Relaxed structures from a DFT study of these cases:
- a regular C-C bond with added 2 F near the interface of SiO2 on the polar faces of 4H-SiC (model 4)
- a regular C-C bond near the interface of SiO2 on the polar faces of 4H-SiC (model 4)

They can include metastable forms and reference structures, such as a clean host or a free molecule. Learned potentials proposed many of the starting structures, and made any amorphous part.

A periodic cell (C92F2H8O62Si118), relaxed in r2SCAN:
282
Lattice="11.0972 0 0 -0.4268 11.089 0 -0.2095 -0.4619 25.8273" pbc="T T T"
C 8.883 4.12 0.643
C 10.208 9.211 0.552
C 1.639 0.391 0.703
C 9.731 1.122 0.714
C 6.709 1.917 0.686
C 0.757 3.329 0.705
C 7.173 9.953 0.692
C 4.176 10.668 0.736
C 3.763 2.578 0.819
C 5.918 4.717 0.8
C 2.938 5.539 0.772
C -0.052 6.279 0.76
C 8.038 7.034 0.787
C 5.066 7.74 0.826
C 2.177 8.563 0.763
Si 6.312 0.152 1.249
Si 0.344 1.608 1.337
Si 8.446 2.373 1.296
Si 2.472 3.821 1.347
Si 10.589 4.57 1.337
Si 1.671 6.792 1.3
Si 9.761 7.522 1.307
Si 0.797 9.748 1.307
Si 8.915 10.458 1.255
Si 3.342 0.845 1.366
Si 7.623 5.307 1.365
Si 4.637 6.009 1.354
Si 6.764 8.237 1.392
Si 5.439 3.059 1.507
Si 3.835 8.976 1.51
C 6.34 0.137 3.191
C 0.352 1.607 3.227
C 8.461 2.359 3.209
C 2.479 3.823 3.247
C 10.591 4.568 3.23
C 1.649 6.802 3.214
C 9.752 7.535 3.215
C 0.783 9.734 3.21
C 8.902 10.471 3.181
C 3.343 0.856 3.257
C 5.467 3.07 3.341
C 7.615 5.304 3.256
C 4.644 6.027 3.257
C 6.765 8.265 3.271
C 3.798 8.997 3.343
Si 9.739 1.114 3.837
Si -0.066 6.303 3.842
Si 10.171 9.249 3.847
Si 7.192 9.997 3.846
Si 1.63 0.371 3.857
Si 6.769 1.844 3.879
Si 3.747 2.584 3.9
Si 0.769 3.336 3.858
Si 8.892 4.073 3.868
Si 5.914 4.81 3.902
Si 2.918 5.554 3.854
Si 8.052 7.035 3.872
Si 5.072 7.754 3.91
Si 2.063 8.511 3.877
Si 4.218 10.738 3.887
C 1.627 0.378 5.745
C 9.733 1.119 5.739
C 0.764 3.339 5.741
C 2.91 5.563 5.739
C -0.077 6.302 5.737
C 10.165 9.259 5.742
C 7.185 10.004 5.748
C 6.765 1.855 5.769
C 3.756 2.594 5.773
C 8.887 4.074 5.756
C 5.91 4.819 5.776
C 8.041 7.038 5.76
C 5.057 7.775 5.781
C 2.054 8.522 5.76
C 4.208 10.743 5.77
Si 11.014 -0.105 6.379
Si 8.037 0.63 6.406
Si 5.055 1.371 6.404
Si 2.039 2.111 6.372
Si 10.159 2.841 6.389
Si 7.187 3.582 6.404
Si 4.19 4.33 6.372
Si 1.2 5.066 6.364
Si 9.315 5.8 6.384
Si 6.332 6.548 6.397
Si 3.34 7.287 6.384
Si 0.346 8.028 6.382
Si 8.459 8.77 6.386
Si 5.484 9.509 6.403
Si 2.493 10.249 6.387
C 2.028 2.123 8.247
C 4.187 4.333 8.246
C 1.195 5.07 8.249
C 11.011 -0.093 8.276
C 8.027 0.639 8.313
C 5.051 1.377 8.3
C 10.15 2.844 8.295
C 7.181 3.592 8.304
C 9.304 5.802 8.28
C 6.315 6.561 8.276
C 3.336 7.294 8.27
C 0.343 8.034 8.278
C 8.45 8.776 8.286
C 5.48 9.519 8.305
C 2.495 10.259 8.282
Si 3.736 2.607 8.843
Si 1.629 0.405 8.882
Si 9.728 1.121 8.946
Si 0.756 3.358 8.897
Si 8.888 4.081 8.94
Si 5.889 4.836 8.878
Si 2.907 5.559 8.863
Si -0.081 6.295 8.882
Si 8.018 7.041 8.894
Si 5.037 7.796 8.913
Si 2.062 8.531 8.891
Si 10.158 9.276 8.899
Si 4.202 10.745 8.944
Si 6.753 1.875 8.953
Si 7.183 10.01 8.951
C 3.706 2.608 10.685
C 5.872 4.852 10.746
C 2.904 5.554 10.728
C 1.637 0.419 10.751
C 0.741 3.37 10.792
C -0.079 6.299 10.755
C 8.008 7.039 10.765
C 5.029 7.812 10.808
C 2.063 8.536 10.769
C 10.164 9.282 10.78
C 9.718 1.119 10.862
C 6.733 1.907 10.876
C 8.887 4.085 10.857
C 7.181 10.023 10.867
C 4.209 10.753 10.864
Si 5.359 3.15 11.317
Si 1.639 6.791 11.345
Si 9.735 7.537 11.333
Si 3.343 0.918 11.406
Si 0.35 1.635 11.407
Si 2.46 3.832 11.368
Si 7.572 5.308 11.418
Si 4.589 6.078 11.381
Si 6.748 8.281 11.435
Si 0.789 9.787 11.365
Si 6.345 0.185 11.541
Si 8.456 2.368 11.536
Si 10.592 4.615 11.495
Si 3.74 9.028 11.488
Si 8.896 10.467 11.53
C 5.014 3.193 13.139
C 4.565 6.091 13.247
C 1.677 6.748 13.184
C 9.73 7.525 13.151
C 0.839 9.838 13.212
C 3.4 1.094 13.319
C 0.396 1.632 13.262
H 5.645 2.34 13.331
C 2.528 3.73 13.272
C 7.528 5.26 13.306
C 6.759 8.245 13.323
C 6.401 0.183 13.494
C 8.578 2.349 13.481
C 10.623 4.646 13.507
C 3.73 9.053 13.46
C 8.927 10.415 13.565
C 3.648 2.685 13.673
Si 8.078 7.011 13.824
Si 1.705 0.454 13.873
Si 5.744 4.806 13.898
Si 2.9 5.512 13.855
Si -0.007 6.509 13.938
Si 5.048 7.756 13.93
Si 1.897 8.468 13.937
Si 9.894 1.081 14.021
Si 0.815 3.324 13.974
Si 10.346 9.116 13.95
Si 4.211 10.828 14.04
Si 8.859 4.141 14.055
Si 7.152 9.895 14.114
Si 7.19 1.642 14.445
F 3.728 2.691 15.081
F 6.386 2.89 15.066
C 0.38 8.032 15.161
O 8.425 6.993 15.434
O 1.63 0.507 15.527
O 5.567 5.037 15.512
O 2.776 5.478 15.48
O 10.208 1.127 15.637
O 0.863 3.064 15.618
O 5.26 7.592 15.56
O 8.6 4.382 15.679
O 6.763 9.711 15.724
O 4.285 10.645 15.681
O 7.666 1.23 15.942
Si 0.572 1.559 16.204
H 0.37 8.084 16.244
Si 8.423 5.782 16.519
Si 5.545 6.301 16.523
Si 5.46 10.066 16.665
Si 2.941 5.387 17.086
O 6.996 6.097 17.291
Si 7.019 1.528 17.404
O 5.88 2.674 17.55
O 9.741 5.774 17.454
O 4.239 6.305 17.49
O 1.452 5.844 17.58
O 6.275 0.148 17.711
O 3.478 3.976 17.698
O 0.606 1.493 17.798
O 4.899 9.033 17.814
Si -0.004 6.149 18.25
O 8.226 1.716 18.446
Si 4.724 3.296 18.505
O -0.195 7.744 18.523
O -0.495 10.365 19.14
Si 0.353 0.856 19.261
O 3.954 2.195 19.371
Si 4.657 9.536 19.357
O 3.581 10.734 19.447
O 5.59 4.219 19.555
O 0.004 5.249 19.617
Si 0.071 8.921 19.604
O 1.662 9.003 19.807
O 10.29 1.719 20.008
Si 8.67 1.871 19.992
O 1.735 0.93 20.084
Si 3.347 0.934 20.135
O 6.02 9.983 20.055
O 2.248 6.455 20.263
O 4.098 8.313 20.28
O 8.065 3.316 20.466
Si 2.579 7.994 20.674
Si 6.551 3.84 20.817
Si 1.077 5.447 20.794
O 8.292 9.206 20.943
O 8.085 0.703 20.954
O -0.481 8.414 21.044
Si 7.125 10.284 21.151
O 1.816 4.138 21.409
O 5.885 2.572 21.561
O 3.749 1.066 21.71
O 8.61 6.693 21.719
O 6.58 5.107 21.822
Si 9.207 8.193 21.785
O 0.411 6.151 22.092
O 2.172 8.184 22.25
Si 4.644 2.156 22.482
O 6.585 10.005 22.646
Si 7.502 6.068 22.729
O 3.85 3.509 22.888
Si 2.489 4.341 22.89
Si 1.42 6.994 23.074
O 2.646 5.917 23.324
O 6.634 7.324 23.365
O 9.228 8.505 23.391
Si 6.25 8.883 23.755
O 5.236 1.54 23.868
O 8.232 5.158 23.891
O 4.643 9.006 23.962
O 2.974 -0.34 24.138
O 0.948 1.402 24.104
O 7.68 2.534 24.057
O 10.147 3.291 24.087
O 1.55 3.857 24.088
O 0.001 10.023 24.065
O 0.359 7.437 24.218
Si 10.392 8.65 24.519
Si 8.667 3.727 24.58
Si 1.469 -0.01 24.673
Si 0.484 2.836 24.686
Si 6.286 2.275 24.858
Si 3.469 9.626 24.871
O 7.053 9.391 25.071
O 5.747 3.834 25.209
O 2.456 8.331 25.202
H 9.525 0.671 25.441
H 2.763 5.089 25.509
H -0.27 5.799 25.494
H 7.784 6.58 25.524
H 3.62 2.13 25.552
H 4.801 7.285 25.561

A periodic cell (C92F2H8O62Si118), relaxed in r2SCAN:
282
Lattice="11.0972 0 0 -0.4268 11.089 0 -0.2095 -0.4619 25.8273" pbc="T T T"
C 8.892 4.118 0.644
C 10.218 9.214 0.55
C 1.651 0.393 0.703
C 9.742 1.122 0.713
C 6.719 1.917 0.684
C 0.769 3.33 0.701
C 7.183 9.961 0.692
C 4.187 10.665 0.737
C 3.774 2.575 0.82
C 5.927 4.716 0.803
C 2.951 5.534 0.77
C -0.041 6.279 0.755
C 8.049 7.033 0.788
C 5.077 7.737 0.822
C 2.188 8.56 0.758
Si 6.321 0.153 1.251
Si 0.356 1.608 1.333
Si 8.456 2.371 1.293
Si 2.484 3.817 1.345
Si 10.6 4.568 1.333
Si 1.683 6.788 1.295
Si 9.773 7.521 1.302
Si 0.808 9.747 1.302
Si 8.926 10.459 1.256
Si 3.354 0.842 1.366
Si 7.633 5.304 1.364
Si 4.649 6.007 1.353
Si 6.775 8.238 1.383
Si 5.451 3.057 1.507
Si 3.847 8.972 1.507
C 6.352 0.131 3.192
C 0.366 1.601 3.225
C 8.474 2.352 3.207
C 2.493 3.816 3.246
C 10.606 4.56 3.229
C 1.664 6.793 3.212
C 9.767 7.527 3.212
C 0.798 9.727 3.207
C 8.916 10.465 3.18
C 3.357 0.849 3.257
C 5.48 3.063 3.342
C 7.628 5.297 3.256
C 4.658 6.02 3.257
C 6.778 8.259 3.266
C 3.812 8.988 3.341
Si 9.753 1.108 3.834
Si -0.051 6.294 3.838
Si 10.186 9.242 3.842
Si 7.205 9.989 3.842
Si 1.644 0.365 3.855
Si 6.783 1.836 3.877
Si 3.762 2.576 3.899
Si 0.785 3.328 3.858
Si 8.906 4.065 3.865
Si 5.928 4.801 3.9
Si 2.933 5.545 3.853
Si 8.065 7.027 3.867
Si 5.087 7.746 3.907
Si 2.077 8.501 3.873
Si 4.231 10.729 3.885
C 1.643 0.369 5.745
C 9.75 1.109 5.736
C 0.784 3.326 5.744
C 2.928 5.548 5.741
C -0.06 6.288 5.733
C 10.181 9.248 5.737
C 7.199 9.991 5.743
C 6.78 1.843 5.766
C 3.774 2.582 5.774
C 8.904 4.061 5.755
C 5.926 4.805 5.776
C 8.056 7.025 5.756
C 5.073 7.76 5.781
C 2.07 8.507 5.757
C 4.222 10.728 5.768
Si 8.053 0.616 6.397
Si 5.071 1.355 6.399
Si 2.062 2.099 6.378
Si 10.179 2.83 6.388
Si 7.204 3.568 6.402
Si 4.21 4.315 6.375
Si 1.217 5.053 6.363
Si 9.332 5.788 6.379
Si 6.348 6.529 6.399
Si 3.356 7.271 6.381
Si 0.36 8.014 6.376
Si 8.474 8.756 6.378
Si 5.498 9.494 6.398
Si 2.506 10.234 6.382
Si 10.603 10.972 6.375
C -0.069 -0.107 8.272
C 8.046 0.619 8.298
C 5.069 1.353 8.294
C 2.062 2.109 8.264
C 10.177 2.829 8.296
C 7.202 3.57 8.302
C 4.212 4.313 8.255
C 1.216 5.053 8.251
C 9.323 5.787 8.272
C 6.333 6.532 8.284
C 3.353 7.272 8.269
C 0.355 8.016 8.27
C 8.465 8.758 8.274
C 5.493 9.497 8.302
C 2.505 10.238 8.277
Si 1.645 0.388 8.878
Si 9.742 1.106 8.938
Si 6.772 1.849 8.939
Si 3.779 2.59 8.86
Si 0.785 3.342 8.9
Si 8.91 4.067 8.935
Si 5.912 4.803 8.896
Si 2.928 5.537 8.864
Si -0.065 6.279 8.879
Si 8.038 7.025 8.887
Si 5.056 7.771 8.91
Si 2.072 8.506 8.883
Si 10.17 9.26 8.889
Si 7.199 9.991 8.939
Si 4.209 10.721 8.932
C 3.779 2.586 10.727
C 2.931 5.525 10.74
C 1.645 0.403 10.754
C 9.725 1.106 10.842
C 6.763 1.853 10.844
C 0.782 3.35 10.807
C 8.911 4.071 10.839
C 5.902 4.801 10.783
C -0.061 6.277 10.752
C 8.028 7.025 10.756
C 5.048 7.778 10.8
C 2.07 8.501 10.756
C 10.172 9.267 10.767
C 7.195 9.999 10.843
C 4.204 10.72 10.852
Si 9.752 7.522 11.326
Si 0.798 9.757 11.346
Si 3.349 0.889 11.387
Si 0.34 1.615 11.404
Si 5.462 3.076 11.4
Si 2.513 3.8 11.353
Si 7.608 5.3 11.415
Si 4.62 6.047 11.385
Si 1.653 6.759 11.35
Si 6.768 8.268 11.428
Si 6.345 0.137 11.52
Si 8.457 2.357 11.525
Si 10.613 4.594 11.496
Si 3.746 8.984 11.473
Si 8.903 10.459 11.522
C 9.75 7.516 13.142
C 1.696 6.691 13.192
C 0.848 9.809 13.182
C 0.313 1.619 13.252
C 5.226 3.042 13.333
C 2.661 3.636 13.322
C 7.558 5.282 13.297
C 4.596 6.06 13.252
C 6.776 8.258 13.313
C 6.34 0.124 13.423
C 3.387 1.1 13.363
C 8.402 2.366 13.432
C 3.719 8.987 13.417
C 3.755 2.6 13.474
C 10.652 4.609 13.495
C 8.916 10.426 13.544
Si 1.619 0.433 13.847
Si 8.093 7.029 13.821
Si 5.795 4.806 13.877
Si 2.95 5.48 13.872
Si -0.001 6.482 13.938
Si 5.082 7.739 13.92
Si 1.905 8.435 13.919
Si 10.347 9.117 13.939
Si 9.728 1.134 14.019
Si 0.835 3.264 13.959
Si 8.847 4.103 14.032
Si 4.199 10.746 14.026
Si 7.141 9.945 14.078
Si 6.592 1.846 14.23
C 0.387 8.025 15.144
F 5.082 1.615 15.292
O 8.431 7.025 15.431
O 1.434 0.393 15.479
O 5.658 4.907 15.507
O 2.821 5.392 15.495
O 5.377 7.514 15.527
O 10.057 1.228 15.634
O 0.903 3.003 15.591
O 8.656 4.412 15.65
O 4.205 10.322 15.623
O 7.326 2.001 15.737
O 6.807 9.849 15.709
Si 0.474 1.526 16.178
H 0.395 8.093 16.225
H 3.973 1.477 16.41
Si 8.476 5.795 16.495
Si 5.619 6.22 16.493
Si 5.468 10.138 16.63
F 3.281 1.52 17.048
Si 2.924 5.48 17.115
Si 6.837 1.836 17.273
O 7.049 6.045 17.283
O 9.791 5.823 17.422
O 4.305 6.301 17.439
O 6.186 0.382 17.478
O 1.467 6.085 17.515
O 5.698 2.925 17.64
O 0.526 1.469 17.761
O 4.999 9.148 17.846
O 3.278 4.129 17.925
Si 0.013 6.254 18.235
O 8.073 1.872 18.335
O -0.256 7.822 18.564
Si 4.565 3.45 18.664
O -0.562 10.423 19.195
Si 0.284 0.918 19.251
O 3.967 -0.247 19.41
Si 4.641 9.661 19.355
O 3.887 2.338 19.578
O 0.082 5.297 19.559
Si 0.033 8.992 19.645
O 5.454 4.368 19.699
O 1.629 9.069 19.828
O 10.199 1.829 19.894
Si 8.573 1.962 19.878
O 1.662 1.004 20.088
O 5.981 10.16 20.053
Si 3.277 0.995 20.166
O 2.295 6.527 20.243
O 4.089 8.433 20.273
O 7.968 3.385 20.421
Si 2.581 8.071 20.673
Si 1.132 5.501 20.756
O 8.093 0.774 20.888
Si 6.478 3.896 20.872
O 8.235 9.233 20.937
O -0.507 8.489 21.09
Si 7.115 10.371 21.141
O 1.855 4.191 21.384
O 5.848 2.598 21.601
O 8.607 6.729 21.737
O 3.7 1.041 21.75
Si 9.169 8.245 21.795
O 6.566 5.129 21.913
O 0.438 6.2 22.043
O 2.185 8.229 22.254
Si 4.602 2.146 22.503
O 6.588 10.072 22.644
Si 7.517 6.101 22.766
O 3.802 3.488 22.941
Si 2.475 4.372 22.89
Si 1.426 7.029 23.056
O 2.647 5.949 23.32
O 6.66 7.372 23.39
O 9.202 8.558 23.402
Si 6.269 8.935 23.75
O 5.222 1.533 23.883
O 8.267 5.182 23.913
O 7.667 2.551 24.05
O 4.66 9.025 23.959
O 2.983 -0.344 24.141
O 1.006 1.43 24.102
O 10.133 3.25 24.09
O 1.485 3.925 24.064
O -0.005 10.056 24.07
O 0.347 7.463 24.191
Si 10.387 8.677 24.511
Si 8.668 3.729 24.58
Si 1.484 0.003 24.672
Si 0.488 2.848 24.678
Si 6.281 2.276 24.854
Si 3.48 9.625 24.87
O 7.061 9.45 25.07
O 5.747 3.836 25.212
O 2.467 8.327 25.198
H 9.536 0.668 25.44
H 2.777 5.083 25.506
H -0.256 5.8 25.488
H 7.797 6.576 25.525
H 3.632 2.125 25.554
H 4.812 7.282 25.557

A periodic cell (C92F2H8O62Si118), relaxed in r2SCAN:
282
Lattice="11.0972 0 0 -0.4268 11.089 0 -0.2095 -0.4619 25.8273" pbc="T T T"
C 8.884 4.117 0.642
C 10.214 9.211 0.556
C 1.645 0.39 0.708
C 9.738 1.12 0.716
C 6.71 1.914 0.684
C 0.761 3.325 0.709
C 7.175 9.962 0.684
C 4.179 10.664 0.739
C 3.767 2.572 0.826
C 5.919 4.713 0.806
C 2.945 5.531 0.775
C -0.043 6.275 0.759
C 8.046 7.03 0.787
C 5.069 7.734 0.822
C 2.182 8.558 0.764
Si 6.313 0.15 1.254
Si 0.351 1.605 1.342
Si 8.449 2.368 1.294
Si 10.594 4.566 1.339
Si 1.68 6.785 1.303
Si 9.77 7.517 1.307
Si 0.805 9.745 1.311
Si 8.92 10.456 1.256
Si 3.348 0.84 1.373
Si 2.478 3.815 1.353
Si 7.627 5.301 1.367
Si 4.643 6.005 1.359
Si 6.77 8.235 1.377
Si 5.444 3.054 1.512
Si 3.841 8.97 1.511
C 6.349 0.128 3.193
C 0.367 1.598 3.232
C 8.472 2.347 3.208
C 10.606 4.556 3.233
C 1.665 6.79 3.219
C 9.768 7.523 3.214
C 0.799 9.726 3.216
C 8.914 10.46 3.18
C 3.356 0.847 3.264
C 5.477 3.06 3.346
C 2.492 3.813 3.254
C 7.626 5.292 3.257
C 4.656 6.018 3.262
C 6.776 8.254 3.261
C 3.811 8.987 3.345
Si 9.754 1.103 3.835
Si -0.049 6.29 3.845
Si 10.187 9.239 3.846
Si 7.202 9.984 3.84
Si 1.646 0.363 3.867
Si 6.78 1.832 3.88
Si 3.761 2.574 3.91
Si 0.787 3.323 3.869
Si 8.907 4.06 3.867
Si 5.925 4.799 3.906
Si 2.934 5.542 3.864
Si 8.065 7.024 3.864
Si 5.085 7.744 3.911
Si 2.079 8.498 3.884
Si 4.23 10.727 3.894
C 9.758 1.104 5.734
C -0.052 6.282 5.74
C 10.188 9.244 5.739
C 7.199 9.983 5.738
C 1.652 0.367 5.758
C 6.78 1.836 5.769
C 3.778 2.578 5.785
C 0.793 3.319 5.757
C 8.912 4.056 5.754
C 5.926 4.802 5.78
C 2.932 5.541 5.754
C 8.06 7.022 5.75
C 5.072 7.758 5.784
C 2.076 8.502 5.768
C 4.223 10.726 5.777
Si 8.062 0.606 6.387
Si 5.069 1.353 6.415
Si 2.073 2.095 6.405
Si 10.188 2.824 6.393
Si 7.21 3.565 6.395
Si 4.211 4.306 6.394
Si 1.224 5.045 6.38
Si 9.338 5.785 6.376
Si 6.352 6.533 6.393
Si 3.359 7.261 6.398
Si 0.367 8.008 6.383
Si 8.479 8.753 6.372
Si 5.497 9.491 6.406
Si 2.51 10.229 6.399
Si 10.614 10.968 6.379
C -0.049 -0.112 8.274
C 8.065 0.604 8.274
C 5.072 1.35 8.315
C 2.083 2.104 8.301
C 10.192 2.823 8.3
C 7.213 3.568 8.285
C 4.219 4.301 8.28
C 1.225 5.041 8.271
C 9.333 5.787 8.268
C 6.342 6.544 8.268
C 3.356 7.254 8.292
C 0.367 8.009 8.276
C 8.475 8.758 8.264
C 5.489 9.496 8.313
C 2.51 10.229 8.296
Si 1.661 0.383 8.912
Si 9.758 1.094 8.925
Si 6.797 1.834 8.903
Si 3.794 2.586 8.934
Si 0.799 3.331 8.935
Si 8.92 4.064 8.917
Si 5.929 4.818 8.873
Si 2.932 5.514 8.906
Si -0.054 6.273 8.884
Si 8.047 7.029 8.874
Si 5.058 7.766 8.921
Si 2.082 8.495 8.902
Si 10.181 9.255 8.882
Si 7.204 9.984 8.927
Si 4.205 10.721 8.96
C 5.937 4.838 10.73
C 8.043 7.039 10.738
C 1.665 0.398 10.792
C 9.748 1.084 10.825
C 6.817 1.827 10.772
C 3.832 2.588 10.842
C 0.798 3.33 10.845
C 8.925 4.072 10.816
C 2.932 5.485 10.792
C -0.048 6.272 10.757
C 5.047 7.768 10.818
C 2.08 8.487 10.782
C 10.183 9.262 10.754
C 7.193 9.987 10.829
C 4.192 10.722 10.889
Si 5.597 3.109 11.341
Si 9.764 7.523 11.315
Si 0.347 1.593 11.43
Si 7.633 5.322 11.387
Si 4.626 6.024 11.398
Si 1.667 6.738 11.377
Si 6.767 8.259 11.425
Si 0.803 9.746 11.355
Si 6.344 0.137 11.482
Si 3.349 0.902 11.512
Si 8.499 2.347 11.46
Si 2.521 3.752 11.502
Si 10.621 4.589 11.485
Si 3.752 8.979 11.5
Si 8.901 10.439 11.495
C 9.758 7.52 13.127
C 5.759 3.172 13.161
C 1.7 6.664 13.223
C 0.806 9.742 13.187
C 0.285 1.574 13.287
H 4.73 2.918 13.268
C 7.628 5.356 13.263
C 4.594 6.007 13.272
C 6.759 8.25 13.317
C 6.315 0.16 13.393
C 8.511 2.366 13.374
C 3.251 0.966 13.51
C 2.492 3.605 13.498
C 10.602 4.634 13.461
C 3.719 8.978 13.476
C 8.881 10.388 13.495
Si 8.12 7.055 13.812
Si 1.495 0.313 13.929
Si 5.931 4.86 13.857
Si 2.929 5.428 13.941
Si -0.014 6.477 13.933
Si 5.071 7.704 13.94
Si 1.884 8.404 13.947
Si 10.32 9.088 13.94
Si 9.701 1.065 13.974
Si 6.822 1.893 13.986
Si 0.65 3.268 14.023
Si 8.855 4.141 13.997
Si 4.158 10.756 14.035
Si 7.104 9.945 14.053
C 3.2 2.362 14.273
F 4.35 2.654 15.005
C 0.349 8.002 15.161
F 2.462 2.155 15.423
O 8.441 7.013 15.428
O 1.066 0.244 15.528
O 5.742 4.942 15.488
O 9.743 1.069 15.634
O 6.953 1.967 15.621
O 0.312 2.998 15.627
O 8.597 4.381 15.62
O 2.84 5.463 15.564
O 5.349 7.514 15.556
O 6.755 9.869 15.686
O 4.229 10.644 15.666
Si 0.129 1.449 16.184
H 0.344 8.056 16.242
Si 8.473 5.769 16.477
Si 5.64 6.216 16.506
Si 5.461 10.22 16.638
Si 6.755 1.881 17.221
Si 2.922 5.517 17.172
O 7.073 6.051 17.303
O 9.812 5.753 17.373
O 4.354 6.252 17.501
O 6.257 0.392 17.566
O 5.585 2.928 17.593
O 1.468 6.136 17.57
O 0.371 1.423 17.755
O 4.901 9.191 17.778
O 3.193 4.12 17.941
O 8.049 2.033 18.214
Si -0.017 6.219 18.242
O -0.369 7.767 18.596
Si 4.492 3.444 18.656
O 10.465 10.378 19.207
Si 0.192 0.874 19.255
Si 4.582 9.6 19.326
O 3.928 -0.293 19.465
O 3.81 2.251 19.455
O 0.043 5.238 19.552
Si -0.03 8.947 19.648
O 5.37 4.337 19.709
Si 8.486 1.982 19.793
O 1.573 9.005 19.77
O 10.103 1.785 19.895
O 5.957 9.976 20.027
O 1.594 0.97 20.059
Si 3.211 0.966 20.17
O 2.246 6.461 20.242
O 4.023 8.343 20.19
O 7.9 3.389 20.392
Si 2.522 8.015 20.63
O 7.919 0.771 20.727
Si 1.079 5.444 20.762
Si 6.422 3.895 20.871
O 8.267 9.293 20.956
O 10.58 8.469 21.12
Si 7.063 10.35 21.096
O 1.811 4.144 21.402
O 5.793 2.594 21.594
O 3.627 1.085 21.746
O 8.557 6.753 21.729
Si 9.147 8.258 21.814
O 6.528 5.135 21.901
O 0.391 6.161 22.042
O 2.14 8.207 22.21
Si 4.56 2.153 22.517
O 6.552 10.078 22.615
Si 7.481 6.105 22.76
Si 2.442 4.367 22.901
O 3.78 3.501 22.962
Si 1.386 7.016 23.032
O 2.615 5.948 23.301
O 6.629 7.378 23.388
O 9.178 8.554 23.422
Si 6.244 8.948 23.739
O 5.198 1.532 23.882
O 8.24 5.176 23.895
O 4.636 9.032 23.949
O 7.648 2.549 24.044
O 2.967 -0.345 24.139
O 0.995 1.431 24.107
O 10.116 3.245 24.091
O 1.462 3.931 24.085
O -0.022 10.058 24.073
O 0.33 7.464 24.177
Si 10.375 8.677 24.519
Si 8.649 3.728 24.577
Si 1.47 0.003 24.678
Si 0.469 2.844 24.69
Si 6.265 2.272 24.855
Si 3.464 9.626 24.874
O 7.037 9.471 25.057
O 5.736 3.833 25.214
O 2.451 8.33 25.201
H 9.536 0.667 25.443
H 2.771 5.08 25.512
H -0.255 5.796 25.492
H 7.8 6.57 25.524
H 3.622 2.122 25.56
H 4.8 7.278 25.556
